Relaxed crystal structures

Sr3Fe3TaSi2O14 (P321), relaxed in HSE06:
{"group": "P321", "cell": {"a": 8.35, "c": 5.13}, "sites": [["Sr", "3e", 0.4279, 0, 0], ["Fe", "3f", 0.7491, 0, 0.5], ["Ta", "1a", 0, 0, 0], ["Si", "2d", "1/3", "2/3", 0.4614], ["O", "2d", "1/3", "2/3", 0.7726], ["O", "6g", 0.0889, 0.2189, 0.7705], ["O", "6g", 0.1661, 0.6901, 0.3306]]}

Li4Fe2Si3O10 (C2/c), relaxed in r2SCAN+U:
{"group": "C2/c", "cell": {"a": 9.122, "b": 5.383, "c": 17.049, "beta": 99.1}, "sites": [["Li", "8f", 0.1906, 0.1184, 0.2258], ["Li", "8f", 0.2448, 0.429, 0.4488], ["Fe", "8f", 0.1029, 0.4073, 0.0837], ["Si", "4e", 0, 0.6171, 0.25], ["Si", "8f", 0.0643, 0.095, 0.9011], ["O", "8f", 0.0675, 0.3489, 0.9529], ["O", "8f", 0.096, 0.1862, 0.8124], ["O", "8f", 0.0966, 0.0428, 0.1095], ["O", "8f", 0.1223, 0.463, 0.2124], ["O", "8f", 0.2019, 0.0842, 0.4346]]}
